Relaxed point defects in Cu2ZnGeTeSe3 (P1)

Each is one defect in a periodic cell, named by the atoms that it adds and removes. Nearby atoms may have rearranged, and its site needn't be the most stable one. Unless it was free, the lattice is the bulk crystal's, which may come from another functional.

One interstitial Ge atom (Cu12Ge7Se18Te6Zn6, charge +1, atomic moments summing to 0.7 μB), loosely relaxed in r2SCAN+rVV10:
49
Lattice="-8.5076 -2.8026 5.6284 -8.5236 2.8186 -5.6363 2.762 -8.5552 -5.6468" pbc="T T T"
Ge -8.707 -5.704 -7.112
Te -5.53 -5.683 -7.05
Se -8.596 -2.833 -7.09
Cu -9.958 -7.293 -5.682
Cu -4.204 -7.217 -5.576
Cu -9.892 -1.514 -5.59
Cu -4.198 -1.541 -5.629
Zn -7.081 -4.182 -5.547
Se -0.091 -8.469 -4.377
Se -8.428 -0.148 -4.36
Se -11.429 -8.56 -4.318
Se -5.718 -8.588 -4.346
Se -14.306 -5.723 -4.307
Se -2.916 -5.699 -4.266
Se -11.336 -2.877 -4.315
Se -8.59 -5.768 -4.23
Se -5.637 -2.813 -4.223
Cu -7.03 -7.132 -2.967
Cu -12.74 -7.021 -3.013
Cu -12.747 -1.421 -3.028
Ge -9.874 1.254 -2.955
Cu -1.501 -7.022 -2.9
Ge -10.04 -4.321 -2.865
Ge -4.321 -4.318 -2.87
Cu -7.026 -1.378 -2.902
Ge -4.319 1.343 -2.908
Te -8.515 -8.529 -1.488
Se -11.455 -5.691 -1.505
Se -5.766 -5.698 -1.528
Te -14.118 -2.888 -1.502
Se -11.421 -0.192 -1.496
Se -5.742 0.029 -1.488
Te -3.042 -8.578 -1.443
Te -8.46 -2.861 -1.439
Te -2.787 -2.857 -1.395
Zn -15.649 -1.389 -0.074
Cu -7.076 -9.997 -0.046
Zn -10.05 -7.028 -0.037
Cu -7.036 -4.367 -0.017
Zn -10.046 -1.442 0.032
Zn -4.366 -1.316 -0.022
Zn -4.461 -6.95 0.076
Se -8.541 -5.648 1.307
Se -5.71 -2.883 1.303
Se -11.421 -2.902 1.387
Ge -7.197 -7.115 2.688
Cu -9.889 -4.223 2.689
Ge -7.211 -1.569 2.656
Se -8.582 -2.858 4.147

Se in place of one Cu atom (Cu11Ge6Se19Te6Zn6, charge +3), loosely relaxed in r2SCAN+rVV10:
48
Lattice="-8.5076 -2.8026 5.6284 -8.5236 2.8186 -5.6363 2.762 -8.5552 -5.6468" pbc="T T T"
Se -8.616 -2.868 -7.173
Te -5.702 -5.788 -7.055
Se -9.863 -7.271 -5.691
Zn -7.149 -4.109 -5.728
Cu -9.843 -1.52 -5.663
Zn -7.266 1.387 -5.749
Cu -4.224 -7.251 -5.639
Zn -1.561 -4.235 -5.624
Cu -4.218 -1.521 -5.602
Se -0.056 -8.528 -4.386
Se -5.704 -8.503 -4.274
Se -2.945 -5.762 -4.297
Se -14.354 -5.72 -4.296
Se -11.324 -2.851 -4.337
Se -5.667 -2.847 -4.272
Se -8.551 -0.084 -4.297
Se -11.689 -8.589 -4.163
Se -8.502 -5.51 -4.154
Cu -12.805 -1.466 -3.074
Cu -1.383 -7.066 -3.011
Cu -7.107 -7.017 -2.962
Ge -9.958 1.408 -3.038
Cu -12.881 -6.979 -2.883
Ge -4.334 -4.344 -2.907
Ge 1.273 -4.294 -2.937
Cu -7.051 -1.408 -2.938
Ge -4.332 1.354 -2.872
Ge -10.101 -4.244 -2.799
Se -11.296 -0.188 -1.76
Te -8.542 -8.501 -1.482
Te -2.854 -8.493 -1.539
Se -11.472 -5.677 -1.465
Se -5.714 -5.742 -1.501
Te -14.162 -2.882 -1.473
Te -2.788 -2.877 -1.455
Se -5.744 -0.013 -1.51
Te -8.434 -2.861 -1.403
Cu -7.088 -9.99 -0.058
Zn -4.341 -1.362 -0.067
Cu -7.001 -4.412 -0.004
Zn -9.975 -1.353 0.049
Zn -4.413 -7.028 0.12
Se -8.557 -5.635 1.312
Se -5.727 -2.862 1.284
Se -11.448 -2.803 1.324
Cu -9.947 -4.184 2.636
Ge -7.206 -1.575 2.668
Se -8.627 -2.827 4.108

Se in place of one Cu atom (Cu11Ge6Se19Te6Zn6, charge +1), loosely relaxed in r2SCAN+rVV10:
48
Lattice="-8.5076 -2.8026 5.6284 -8.5236 2.8186 -5.6363 2.762 -8.5552 -5.6468" pbc="T T T"
Se -4.655 -4.74 -9.214
Te -5.727 -5.809 -7.127
Se -8.66 -2.879 -7.148
Cu 1.263 -7.235 -5.687
Zn -7.324 1.433 -5.7
Cu -9.885 -7.178 -5.568
Cu -4.166 -7.195 -5.644
Zn -7.236 -4.083 -5.619
Cu -9.909 -1.562 -5.611
Se -11.142 -8.882 -4.473
Se -0.106 -8.556 -4.292
Se -5.701 -8.479 -4.326
Se -8.563 -5.665 -4.299
Se -2.91 -5.697 -4.294
Se -5.621 -2.824 -4.325
Se -8.589 -0.077 -4.293
Se -11.37 -2.839 -4.235
Cu -7.055 -7.016 -2.976
Cu -7.008 -1.368 -2.994
Ge -10.091 1.265 -2.962
Cu -1.474 -7.093 -2.938
Ge -9.992 -4.284 -2.855
Ge -4.343 -4.321 -2.901
Ge 1.2 -4.223 -2.855
Cu -12.767 -1.394 -2.905
Ge -4.163 1.244 -2.829
Te -8.542 -8.459 -1.487
Se -5.758 -5.658 -1.486
Se -11.393 -5.603 -1.505
Te -8.408 -2.804 -1.457
Se -11.43 -0.012 -1.457
Se -5.699 -0.022 -1.502
Te -2.858 -8.548 -1.368
Te -14.205 -2.87 -1.417
Te -2.797 -2.869 -1.424
Zn -4.37 -6.977 0.031
Zn -10.081 -6.941 -0.012
Cu -12.643 -4.287 -0.013
Cu -7.023 -4.305 0.021
Zn -4.369 -1.4 0.007
Zn -9.971 -1.342 -0.007
Se -6.084 -8.335 1.213
Se -8.557 -5.573 1.335
Se -11.3 -2.887 1.35
Se -5.733 -2.852 1.4
Cu -9.868 -4.182 2.731
Ge -7.146 -1.414 2.741
Se -8.599 -2.733 4.134

Se in place of one Zn atom (Cu12Ge6Se19Te6Zn5, charge +2), relaxed in r2SCAN+rVV10:
48
Lattice="-8.5076 -2.8026 5.6284 -8.5236 2.8186 -5.6363 2.762 -8.5552 -5.6468" pbc="T T T"
Se -8.612 -2.876 -7.143
Te -5.688 -5.764 -7.048
Cu 1.338 -7.292 -5.657
Zn -7.203 -4.189 -5.659
Cu -9.804 -1.469 -5.659
Cu -9.943 -7.216 -5.618
Cu -4.213 -7.236 -5.627
Se -11.395 -8.576 -4.319
Se -5.731 -8.53 -4.339
Se -0.145 -8.549 -4.282
Se -8.615 -5.699 -4.34
Se -2.954 -5.699 -4.321
Se -5.708 -2.781 -4.339
Se -8.576 0.007 -4.279
Se -14.398 -5.998 -4.186
Se -11.172 -2.741 -4.239
Cu -7.138 -7.066 -3.034
Cu -1.464 -7.013 -2.96
Ge -4.37 -4.261 -2.991
Cu -12.704 -1.376 -2.995
Cu -7.07 -1.343 -2.971
Cu -12.727 -7.149 -2.92
Ge 1.305 -4.357 -2.932
Ge -9.964 -4.35 -2.866
Ge -4.302 1.316 -2.923
Ge -10.021 1.389 -2.909
Se -5.919 -5.583 -1.66
Te -8.52 -8.549 -1.492
Te -2.8 -8.549 -1.472
Se -11.439 -5.686 -1.533
Te -14.145 -2.874 -1.515
Te -2.825 -2.878 -1.451
Se -11.445 0.022 -1.515
Se -5.737 0.005 -1.518
Te -8.461 -2.815 -1.444
Zn -10.046 -7.034 -0.055
Zn -15.678 -1.361 -0.055
Se -4.421 -7.053 0.028
Cu -12.703 -4.323 -0.043
Cu -7.031 -4.308 0.001
Zn -4.384 -1.366 -0.046
Zn -10.066 -1.345 -0.01
Se -8.511 -5.683 1.298
Se -11.398 -2.876 1.325
Se -5.736 -2.844 1.366
Cu -9.897 -4.227 2.65
Ge -7.247 -1.492 2.704
Se -8.601 -2.855 4.134

Te in place of one Cu atom (Cu11Ge6Se18Te7Zn6, charge +1), loosely relaxed in r2SCAN+rVV10:
48
Lattice="-8.5076 -2.8026 5.6284 -8.5236 2.8186 -5.6363 2.762 -8.5552 -5.6468" pbc="T T T"
Te -5.653 -5.734 -7.201
Se -8.668 -2.862 -7.118
Cu -4.195 -7.147 -5.696
Zn -7.242 -4.171 -5.67
Cu 1.286 -7.155 -5.628
Zn -1.683 -4.145 -5.626
Cu -9.93 -1.561 -5.568
Zn -7.541 1.678 -5.621
Cu -10.058 -7.187 -5.511
Se -5.707 -8.442 -4.362
Se -0.091 -8.555 -4.29
Se -8.631 -5.685 -4.28
Se -2.94 -5.732 -4.255
Se -5.67 -2.849 -4.338
Se -8.605 -0.048 -4.291
Se -11.415 -2.809 -4.198
Te -12.574 -7.599 -3.966
Cu -7.066 -7.017 -2.989
Cu -6.995 -1.338 -3.001
Cu -1.438 -7.097 -2.921
Ge -4.37 -4.309 -2.905
Ge -10.046 1.312 -2.931
Ge -10.041 -4.277 -2.842
Ge 1.232 -4.247 -2.844
Cu -12.807 -1.373 -2.827
Ge -3.951 1.127 -2.703
Se -5.787 -5.634 -1.5
Te -8.435 -2.778 -1.485
Se -5.669 -0.018 -1.484
Se -11.421 0.058 -1.455
Te -2.913 -8.532 -1.384
Te -8.535 -8.381 -1.426
Se -11.486 -5.533 -1.443
Te -2.828 -2.889 -1.396
Te -14.357 -2.75 -1.33
Zn -4.412 -6.925 0.035
Cu -7.065 -4.279 0.004
Cu -12.763 -4.207 0.011
Zn -4.396 -1.413 0.049
Zn -9.988 -1.337 0
Se -13.485 -0.752 1.018
Se -5.954 -8.372 1.301
Se -8.529 -5.671 1.284
Se -11.2 -3.012 1.352
Se -5.771 -2.866 1.42
Cu -9.826 -4.362 2.706
Ge -7.211 -1.414 2.71
Se -8.763 -2.686 4.001

Te in place of one Zn atom (Cu12Ge6Se18Te7Zn5, charge +2), relaxed in r2SCAN+rVV10:
48
Lattice="-8.5076 -2.8026 5.6284 -8.5236 2.8186 -5.6363 2.762 -8.5552 -5.6468" pbc="T T T"
Te -5.704 -5.77 -7.052
Se -8.658 -2.922 -7.12
Cu 1.35 -7.348 -5.656
Cu -10.019 -7.138 -5.662
Cu -9.764 -1.415 -5.684
Cu -4.199 -7.23 -5.65
Zn -7.209 -4.201 -5.645
Se -5.698 -8.557 -4.37
Se -5.693 -2.767 -4.373
Se -11.364 -8.6 -4.341
Se -0.15 -8.555 -4.269
Se -8.614 -5.732 -4.349
Se -2.918 -5.715 -4.35
Se -8.547 0.007 -4.266
Se -14.377 -6.038 -4.164
Se -11.042 -2.731 -4.175
Cu -7.137 -7.146 -3.1
Ge -4.314 -4.235 -3.06
Cu -12.7 -1.39 -3.012
Cu -7.053 -1.371 -2.958
Cu -12.685 -7.208 -2.915
Cu -1.525 -7.082 -2.926
Ge 1.279 -4.434 -2.876
Ge -4.277 1.292 -2.943
Ge -10.032 1.378 -2.909
Ge -9.899 -4.388 -2.829
Se -5.968 -5.498 -1.854
Te -8.481 -8.587 -1.509
Se -11.415 -5.716 -1.534
Te -14.144 -2.907 -1.536
Te -2.806 -2.863 -1.464
Se -5.719 0.001 -1.531
Se -11.493 0.062 -1.505
Te -2.98 -8.447 -1.376
Te -8.465 -2.799 -1.399
Zn -10.011 -7.075 -0.084
Cu -12.679 -4.322 -0.076
Zn -15.657 -1.375 -0.059
Cu -7.034 -4.324 0.036
Zn -4.381 -1.363 -0.043
Zn -10.097 -1.306 -0.03
Te -4.764 -6.626 0.3
Se -8.482 -5.739 1.296
Se -11.369 -2.891 1.302
Se -5.73 -2.82 1.38
Cu -9.856 -4.249 2.621
Ge -7.227 -1.463 2.74
Se -8.577 -2.882 4.123

Te in place of one Zn atom (Cu12Ge6Se18Te7Zn5, charge +1, atomic moments summing to 0.7 μB), relaxed in r2SCAN+rVV10:
48
Lattice="-8.5076 -2.8026 5.6284 -8.5236 2.8186 -5.6363 2.762 -8.5552 -5.6468" pbc="T T T"
Te -5.678 -5.735 -7.133
Se -8.688 -2.965 -7.13
Cu -10.01 -7.114 -5.755
Cu -4.227 -7.221 -5.692
Zn -1.565 -4.298 -5.692
Zn -7.201 -4.231 -5.673
Cu -9.766 -1.469 -5.66
Cu 1.43 -7.259 -5.648
Se -5.688 -8.603 -4.408
Se -11.371 -8.535 -4.37
Se -8.598 -5.776 -4.385
Se -5.685 -2.808 -4.381
Se -0.074 -8.541 -4.314
Se -2.933 -5.767 -4.334
Se -8.516 -0.002 -4.28
Se -14.358 -5.793 -4.23
Se -10.915 -2.649 -3.962
Cu -7.155 -7.243 -3.153
Cu -12.744 -7.1 -3.008
Ge -4.351 -4.303 -3.043
Ge -4.324 1.321 -2.961
Cu -1.511 -7.177 -2.94
Cu -12.761 -1.402 -2.94
Cu -7.057 -1.426 -2.946
Ge -10.009 1.359 -2.936
Ge -9.836 -4.439 -2.812
Ge 1.21 -4.398 -2.843
Se -6.001 -5.606 -1.901
Te -8.519 -8.586 -1.504
Se -11.423 -5.718 -1.546
Te -14.201 -2.905 -1.456
Se -5.723 -0.018 -1.54
Se -11.443 0.055 -1.5
Te -3.046 -8.453 -1.395
Te -2.829 -2.929 -1.449
Te -8.385 -2.898 -1.341
Cu -12.67 -4.333 -0.065
Zn -10.055 -1.36 -0.073
Zn -4.348 -1.364 -0.046
Zn -15.7 -1.303 -0.047
Cu -6.942 -4.5 0.085
Te -4.762 -6.251 0.451
Se -8.572 -5.727 1.33
Se -11.397 -2.869 1.301
Se -5.715 -2.835 1.36
Cu -9.928 -4.228 2.663
Ge -7.152 -1.444 2.731
Se -8.582 -2.838 4.088

Cu in place of one Se atom (Cu13Ge6Se17Te6Zn6, charge +1), relaxed in r2SCAN+rVV10:
48
Lattice="-8.5076 -2.8026 5.6284 -8.5236 2.8186 -5.6363 2.762 -8.5552 -5.6468" pbc="T T T"
Se -8.615 -2.866 -7.15
Te -5.654 -5.709 -7.041
Cu -9.842 -7.211 -5.681
Zn -1.743 -4.096 -5.666
Cu -4.23 -7.245 -5.62
Zn -7.289 -4.234 -5.635
Cu -9.847 -1.501 -5.625
Cu -4.283 -1.456 -5.412
Se -11.331 -8.529 -4.346
Se -5.746 -8.529 -4.313
Se -0.023 -8.517 -4.337
Se -14.256 -5.672 -4.345
Se -8.654 -5.716 -4.279
Se -2.925 -5.744 -4.288
Se -5.67 -2.934 -4.294
Se -11.324 -2.843 -4.32
Se -8.52 -0.011 -4.309
Cu -12.929 -7.226 -3.18
Cu -7.147 -7.072 -2.973
Cu -1.4 -7.084 -2.964
Cu -12.697 -1.367 -3.017
Cu -7.04 -1.417 -3.001
Ge -4.335 -4.386 -2.865
Ge 1.321 -4.345 -2.923
Ge -4.303 1.348 -2.878
Ge -9.955 1.392 -2.943
Ge -10.228 -4.483 -2.824
Se -11.357 0.017 -1.554
Te -2.825 -8.559 -1.463
Cu -11.818 -5.684 -1.544
Se -5.791 -5.702 -1.504
Te -14.05 -2.911 -1.486
Te -8.524 -2.936 -1.544
Se -5.736 -0.025 -1.507
Te -8.604 -8.451 -1.415
Te -2.797 -2.864 -1.432
Zn -4.32 -6.97 -0.051
Zn -9.952 -1.354 -0.095
Zn -15.627 -1.343 -0.053
Cu -7.066 -9.972 -0.044
Cu -7.073 -4.317 -0.018
Zn -4.346 -1.359 0.007
Se -8.525 -5.67 1.306
Se -5.74 -2.865 1.336
Se -11.324 -2.821 1.363
Cu -9.847 -4.209 2.692
Ge -7.147 -1.445 2.7
Se -8.54 -2.801 4.134

Cu in place of one Se atom (Cu13Ge6Se17Te6Zn6, charge -1), loosely relaxed in r2SCAN+rVV10:
48
Lattice="-8.5076 -2.8026 5.6284 -8.5236 2.8186 -5.6363 2.762 -8.5552 -5.6468" pbc="T T T"
Se -8.546 -2.856 -7.159
Te -5.566 -5.661 -7.109
Cu -9.751 -7.2 -5.716
Zn -7.163 -4.196 -5.658
Cu -9.787 -1.43 -5.707
Cu -4.262 -7.194 -5.542
Zn -2.174 -3.736 -5.508
Cu -3.936 -1.85 -5.396
Se -11.267 -8.555 -4.413
Se -0.006 -8.5 -4.351
Se -8.513 -5.715 -4.369
Se -14.25 -5.642 -4.409
Se -11.291 -2.748 -4.416
Se -5.789 -8.543 -4.271
Se -8.489 0.002 -4.317
Se -2.949 -5.73 -4.181
Se -5.724 -2.867 -4.18
Cu -12.943 -7.284 -3.384
Ge -10.281 -4.554 -3.036
Cu -12.717 -1.443 -2.956
Cu -7.198 -7.12 -2.886
Cu -1.368 -7.085 -2.941
Cu -7.135 -1.406 -2.882
Ge -9.926 1.407 -2.941
Ge -4.405 -4.376 -2.823
Ge -4.312 1.36 -2.822
Cu -11.847 -5.715 -1.79
Se -11.322 -0.017 -1.582
Se -5.825 -5.714 -1.458
Te -8.63 -3.013 -1.549
Te -2.826 -2.828 -1.454
Te -2.803 -8.579 -1.449
Te -13.916 -3.076 -1.378
Se -5.787 -0.01 -1.439
Te -8.793 -8.335 -1.311
Cu -7.121 -9.9 -0.124
Zn -4.27 -6.931 -0.065
Zn -15.549 -1.4 -0.091
Zn -9.972 -1.407 -0.061
Cu -7.1 -4.298 0.008
Zn -4.362 -1.356 0.029
Se -8.51 -5.7 1.335
Se -5.739 -2.887 1.376
Se -11.393 -2.83 1.37
Ge -7.122 -7.112 2.71
Cu -9.862 -4.19 2.659
Ge -7.152 -1.449 2.717
Se -8.533 -2.821 4.152

Cu in place of one Se atom (Cu13Ge6Se17Te6Zn6, charge -3), relaxed in r2SCAN+rVV10:
48
Lattice="-8.5076 -2.8026 5.6284 -8.5236 2.8186 -5.6363 2.762 -8.5552 -5.6468" pbc="T T T"
Ge -7.052 -7.031 -8.393
Te -5.026 -5.169 -7.053
Se -8.523 -2.922 -7.105
Cu -9.721 -7.24 -5.773
Zn -6.986 -4.176 -5.664
Cu -9.795 -1.538 -5.614
Cu -4.197 -7.085 -5.533
Cu -3.909 -1.843 -5.481
Zn -2.117 -3.604 -5.307
Se -11.272 -8.65 -4.585
Se -8.465 -5.721 -4.462
Se -5.764 -8.533 -4.378
Se -0.055 -8.518 -4.365
Se -11.308 -2.904 -4.373
Se -8.502 -0.022 -4.317
Se -2.853 -5.694 -4.086
Se -5.668 -2.789 -4.116
Cu -12.783 -7.177 -3.654
Cu -7.189 -7.138 -2.971
Ge -10.264 -4.696 -2.973
Cu -12.753 -1.522 -2.996
Cu -1.319 -7.117 -2.9
Ge 1.402 -4.424 -2.937
Ge -4.328 1.371 -2.884
Ge -4.372 -4.354 -2.807
Cu -7.154 -1.373 -2.845
Cu -11.756 -6.035 -1.725
Te -8.619 -3.052 -1.569
Se -11.381 -0.145 -1.615
Te -2.806 -8.618 -1.494
Se -5.81 -5.746 -1.503
Te -8.844 -8.282 -1.396
Te -13.95 -3.122 -1.426
Te -2.811 -2.876 -1.354
Se -5.794 0.032 -1.437
Cu -7.271 -9.962 -0.243
Zn -15.635 -1.505 -0.162
Zn -4.299 -7.009 -0.092
Zn -10.028 -1.441 -0.107
Cu -7.086 -4.345 -0.027
Zn -4.375 -1.313 0.032
Se -5.81 -8.548 1.068
Se -5.739 -2.914 1.339
Se -8.467 -5.715 1.375
Se -11.374 -2.873 1.385
Cu -9.905 -4.276 2.676
Ge -7.169 -1.468 2.661
Se -8.57 -2.833 4.095

Cu in place of one Te atom (Cu13Ge6Se18Te5Zn6, charge +1), relaxed in r2SCAN+rVV10:
48
Lattice="-8.5076 -2.8026 5.6284 -8.5236 2.8186 -5.6363 2.762 -8.5552 -5.6468" pbc="T T T"
Ge -6.949 -7.014 -8.376
Cu -4.606 -6.653 -8.03
Se -8.613 -2.948 -7.223
Cu -9.946 -1.638 -5.727
Zn -7.311 1.346 -5.725
Cu -4.108 -7.316 -5.57
Cu 1.399 -7.257 -5.64
Cu -9.98 -7.233 -5.641
Zn -7.494 -3.949 -5.382
Se -5.768 -8.506 -4.37
Se -8.697 -0.089 -4.366
Se -11.503 -8.652 -4.288
Se -14.31 -5.777 -4.291
Se -8.66 -5.746 -4.299
Se -2.965 -5.698 -4.325
Se -11.417 -2.863 -4.309
Se -5.671 -2.845 -4.339
Se 0.021 -8.566 -4.231
Cu -12.635 -6.968 -3.091
Cu -7.167 -1.398 -3.062
Cu -7.098 -7.068 -2.976
Cu -1.48 -7.118 -3.025
Cu -12.694 -1.284 -2.969
Ge -10.089 -4.327 -2.909
Ge -4.397 -4.345 -2.897
Ge 1.354 -4.339 -2.91
Se -5.804 0.004 -1.592
Te -8.514 -8.547 -1.464
Te -2.872 -8.549 -1.464
Se -11.464 -5.706 -1.473
Se -5.805 -5.698 -1.499
Te -8.509 -2.868 -1.468
Te -14.129 -2.82 -1.493
Te -2.852 -2.845 -1.454
Se -11.356 0.106 -1.523
Zn -10.068 -1.319 -0.084
Zn -4.416 -7.065 -0.011
Zn -10.033 -7.033 -0.017
Cu -12.724 -4.296 -0.034
Cu -7.058 -4.327 -0.001
Zn -4.314 -1.34 0.108
Se -8.503 -5.686 1.334
Se -11.369 -2.871 1.306
Se -5.766 -2.839 1.342
Cu -9.882 -4.221 2.67
Ge -12.757 -1.491 2.698
Ge -7.185 -1.427 2.701
Se -8.591 -2.794 4.096

Cu in place of one Te atom (Cu13Ge6Se18Te5Zn6, charge -1), relaxed in r2SCAN+rVV10:
48
Lattice="-8.5076 -2.8026 5.6284 -8.5236 2.8186 -5.6363 2.762 -8.5552 -5.6468" pbc="T T T"
Ge -7.071 -7.081 -8.518
Cu -5.491 -5.899 -7.256
Se -8.459 -3.039 -7.079
Zn -6.678 -4.449 -5.839
Cu -9.88 -1.682 -5.748
Cu -9.966 -7.255 -5.601
Cu 1.33 -7.233 -5.64
Cu -4.233 -1.5 -5.606
Zn -7.269 1.366 -5.646
Cu -4.241 -7.094 -5.549
Se -8.56 -5.671 -4.457
Se -5.779 -8.482 -4.377
Se -8.64 -0.16 -4.381
Se -0.124 -8.562 -4.31
Se -11.541 -8.528 -4.268
Se -14.348 -5.763 -4.275
Se -11.394 -2.877 -4.328
Se -2.888 -5.683 -4.23
Se -5.685 -2.821 -4.247
Cu -7.149 -6.998 -3.028
Ge -9.992 -4.35 -2.991
Cu -12.738 -1.356 -3.001
Cu -7.121 -1.36 -2.965
Cu -1.399 -7.062 -2.916
Cu -12.779 -6.973 -2.935
Ge 1.28 -4.367 -2.868
Ge -4.351 -4.288 -2.892
Ge -4.382 1.392 -2.894
Te -2.875 -8.563 -1.461
Te -8.542 -8.493 -1.49
Se -5.785 -5.685 -1.519
Se -11.446 -5.636 -1.498
Te -8.518 -2.86 -1.45
Te -14.159 -2.843 -1.488
Se -11.434 0.046 -1.548
Se -5.87 0.095 -1.492
Te -2.821 -2.855 -1.388
Zn -10.107 -1.307 -0.076
Zn -4.423 -7.072 -0.012
Zn -10.072 -6.999 -0.024
Cu -7.066 -4.344 -0.002
Zn -4.427 -1.291 -0.008
Se -5.774 -2.84 1.334
Se -8.541 -5.661 1.358
Se -11.443 -2.804 1.364
Cu -9.932 -4.181 2.701
Ge -7.211 -1.427 2.697
Se -8.594 -2.791 4.141

Cu in place of one Te atom (Cu13Ge6Se18Te5Zn6, charge -3), loosely relaxed in r2SCAN+rVV10:
48
Lattice="-8.5076 -2.8026 5.6284 -8.5236 2.8186 -5.6363 2.762 -8.5552 -5.6468" pbc="T T T"
Ge -7.193 -7.111 -8.378
Cu -4.649 -4.502 -8.165
Se -8.476 -3.026 -7.039
Cu -5.724 -6.246 -6.803
Zn -6.229 -4.007 -6.351
Cu -9.874 -1.665 -5.655
Cu 1.411 -7.258 -5.601
Cu -10.108 -7.209 -5.546
Cu -3.798 -7.194 -5.539
Zn -7.251 1.306 -5.485
Se -5.993 -7.799 -4.978
Se -8.698 -5.557 -4.492
Se -0.1 -8.558 -4.28
Se -11.486 -2.858 -4.327
Se -14.322 -5.774 -4.209
Se -2.724 -5.634 -4.221
Se -5.616 -2.806 -4.248
Se -8.669 -0.18 -4.215
Se -11.581 -8.531 -4.127
Cu -7.221 -6.838 -3.129
Ge -10.07 -4.328 -3.016
Cu -12.893 -1.421 -3.019
Ge 1.247 -4.364 -2.88
Ge -4.303 -4.316 -2.906
Cu -7.077 -1.419 -2.915
Cu -1.412 -7.15 -2.829
Te -8.388 -8.502 -1.555
Se -11.451 -5.713 -1.558
Se -5.774 -5.694 -1.571
Se -11.674 0.022 -1.581
Te -3.026 -8.652 -1.54
Se -5.664 -0.035 -1.517
Te -14.183 -2.903 -1.411
Te -8.562 -2.875 -1.438
Te -2.747 -2.891 -1.42
Zn -10.072 -1.101 -0.201
Zn -9.957 -6.977 -0.122
Cu -7.005 -4.332 -0.054
Zn -4.415 -7.131 -0.044
Cu -12.599 -4.319 0.023
Zn -4.327 -1.419 0.071
Se -8.506 -5.618 1.32
Se -5.807 -2.84 1.33
Se -11.307 -2.726 1.295
Ge -7.59 -1.418 2.529
Cu -9.887 -4.145 2.703
Ge -12.796 -1.417 2.715
Se -8.548 -2.958 4.308

Cu in place of one Ge atom (Cu13Ge5Se18Te6Zn6, charge -3), relaxed in r2SCAN+rVV10:
48
Lattice="-8.5076 -2.8026 5.6284 -8.5236 2.8186 -5.6363 2.762 -8.5552 -5.6468" pbc="T T T"
Te -5.662 -5.721 -7.159
Se -8.609 -2.882 -7.105
Zn -1.644 -4.2 -5.688
Zn -7.186 1.445 -5.651
Cu -9.84 -7.235 -5.645
Cu -4.26 -7.193 -5.64
Zn -7.26 -4.347 -5.617
Cu -4.22 -1.582 -5.616
Cu -9.957 -1.531 -5.639
Se -11.395 -8.524 -4.335
Se -5.745 -8.515 -4.3
Se -0.05 -8.546 -4.304
Se -14.264 -5.691 -4.323
Se -8.643 -5.728 -4.297
Se -2.936 -5.746 -4.253
Se -11.368 -2.861 -4.292
Se -5.748 -2.861 -4.301
Se -8.584 -0.059 -4.306
Cu -12.722 -7.003 -2.961
Cu -7.133 -7.024 -3.019
Cu -12.735 -1.419 -3.008
Cu -1.423 -7.095 -2.907
Cu -10.088 -4.365 -2.945
Ge -4.401 -4.319 -2.921
Ge 1.295 -4.35 -2.925
Cu -7.114 -1.423 -2.894
Ge -10.007 1.313 -2.888
Ge -4.315 1.373 -2.898
Se -11.441 -5.665 -1.49
Se -5.797 -5.679 -1.522
Te -14.166 -2.877 -1.463
Te -8.567 -2.936 -1.505
Te -2.808 -2.833 -1.499
Se -11.422 -0.063 -1.524
Se -5.756 -0.001 -1.508
Te -2.846 -8.568 -1.39
Te -8.51 -8.518 -1.448
Zn -9.927 -1.391 -0.074
Cu -7.063 -10.012 -0.005
Zn -4.337 -6.904 0.007
Cu -7.052 -4.271 -0.023
Zn -4.358 -1.347 -0.025
Se -8.519 -5.667 1.283
Se -11.433 -2.817 1.305
Se -5.719 -2.839 1.359
Cu -9.894 -4.161 2.615
Ge -7.137 -1.413 2.707
Se -8.554 -2.809 4.107

Cu in place of one Ge atom (Cu13Ge5Se18Te6Zn6, charge -2, atomic moments summing to 0.8 μB), relaxed in r2SCAN+rVV10:
48
Lattice="-8.5076 -2.8026 5.6284 -8.5236 2.8186 -5.6363 2.762 -8.5552 -5.6468" pbc="T T T"
Te -5.673 -5.724 -7.143
Se -8.607 -2.876 -7.119
Zn -1.652 -4.194 -5.659
Cu -9.95 -1.532 -5.653
Cu -9.851 -7.235 -5.648
Cu -4.26 -7.199 -5.645
Zn -7.265 -4.323 -5.62
Cu -4.221 -1.589 -5.623
Zn -7.19 1.447 -5.639
Se -11.396 -8.526 -4.325
Se -5.744 -8.509 -4.298
Se -0.05 -8.542 -4.307
Se -2.942 -5.751 -4.252
Se -14.268 -5.695 -4.326
Se -8.649 -5.724 -4.306
Se -11.35 -2.864 -4.304
Se -5.739 -2.863 -4.299
Se -8.587 -0.059 -4.304
Cu -12.74 -7.012 -2.961
Cu -7.144 -7.03 -3.009
Cu -12.727 -1.416 -3.006
Cu -1.42 -7.093 -2.915
Cu -10.081 -4.367 -2.939
Ge -4.39 -4.319 -2.917
Ge 1.301 -4.346 -2.931
Cu -7.105 -1.418 -2.904
Ge -10.006 1.326 -2.897
Ge -4.315 1.367 -2.897
Se -11.44 -5.675 -1.504
Se -5.798 -5.678 -1.523
Te -14.157 -2.875 -1.463
Te -8.552 -2.921 -1.507
Te -2.808 -2.832 -1.493
Se -11.412 -0.058 -1.519
Se -5.753 0.001 -1.51
Te -2.845 -8.566 -1.403
Te -8.527 -8.513 -1.441
Zn -9.933 -1.392 -0.051
Cu -7.066 -10.012 -0.013
Zn -4.343 -6.917 0.006
Cu -7.046 -4.275 -0.026
Zn -4.356 -1.344 -0.025
Se -8.516 -5.662 1.285
Se -11.433 -2.824 1.306
Se -5.717 -2.843 1.352
Cu -9.895 -4.167 2.616
Ge -7.143 -1.425 2.716
Se -8.559 -2.816 4.111
